Relaxed surfaces of BeZnSe2 (I-42d)

Miller indices refer to the conventional cell with roughly a = 5.4 Å, c = 10.7 Å. A slab's termination, or an adsorbate's site, needn't be the most stable one. Unless it was free, the lattice is the bulk crystal's, which may come from another functional.

A (110) slab (6 Be, 12 Se and 6 Zn atoms), relaxed in r2SCAN+rVV10:
24
Lattice="6.5663 0 0 -2.1023 6.2206 0 0 0 23.7509" pbc="T T F"
Se 0.126 2.421 6.816
Se 2.136 5.362 7.062
Zn 6.329 0.183 7.519
Be 1.968 3.258 7.537
Se 3.313 2.207 8.876
Zn -0.959 3.058 8.898
Be 1.241 6.174 8.93
Se -0.878 5.478 9.167
Se 2.391 5.511 10.779
Zn 2.3 3.077 10.943
Se 0.021 2.198 10.995
Be -2.036 6.174 10.962
Be -0.985 3.064 12.789
Se -1.03 5.308 12.756
Zn 1.249 6.187 12.808
Se 3.443 2.401 12.972
Se 0.173 2.367 14.584
Be 2.292 3.063 14.821
Se 2.262 5.318 14.875
Zn -2.011 6.168 14.853
Be 3.019 0.147 16.214
Zn 5.277 3.294 16.232
Se 3.188 2.251 16.689
Se -0.925 5.531 16.935

A (102) slab (12 Be, 24 Se and 12 Zn atoms), relaxed in r2SCAN+rVV10:
48
Lattice="5.414 0 0 0 15.2015 0 0 0 23.6783" pbc="T T F"
Se 1.406 4.011 6.814
Se 1.524 7.628 6.928
Se 1.16 0.018 6.951
Se 1.281 11.237 7.069
Zn 2.397 1.965 7.499
Be 2.421 5.769 7.534
Zn 2.393 13.278 7.538
Be 2.418 9.482 7.576
Zn 0.116 3.815 8.87
Zn 0.087 7.611 8.886
Se 4.111 9.608 8.913
Be 0.061 11.386 8.919
Be 0.095 15.195 8.899
Se 3.986 5.706 9.027
Se 4.299 13.295 8.982
Se 4.168 1.792 9.101
Se 1.429 0.091 10.743
Be 2.795 1.874 10.901
Se 1.592 3.772 10.852
Be 2.78 5.676 10.929
Se 1.243 11.375 10.869
Zn 2.791 13.266 10.921
Se 1.406 7.447 10.969
Zn 2.764 9.468 10.954
Zn 0.057 3.749 12.725
Se 4.113 5.77 12.709
Be 0.073 7.541 12.749
Se 3.95 1.843 12.809
Se 4.299 9.445 12.827
Be 0.088 11.343 12.777
Zn 0.084 15.153 12.757
Se 4.136 13.126 12.935
Se 1.461 11.425 14.577
Se 1.279 7.511 14.651
Se 1.592 15.124 14.696
Be 2.768 1.831 14.759
Se 1.404 3.609 14.766
Zn 2.794 5.607 14.792
Zn 2.823 9.402 14.808
Be 2.802 13.224 14.78
Be 5.125 3.735 16.102
Be 5.128 7.448 16.144
Zn 5.1 15.141 16.14
Zn 5.104 11.252 16.179
Se 3.988 1.98 16.609
Se 3.867 13.199 16.727
Se 4.231 5.589 16.751
Se 4.113 9.207 16.864
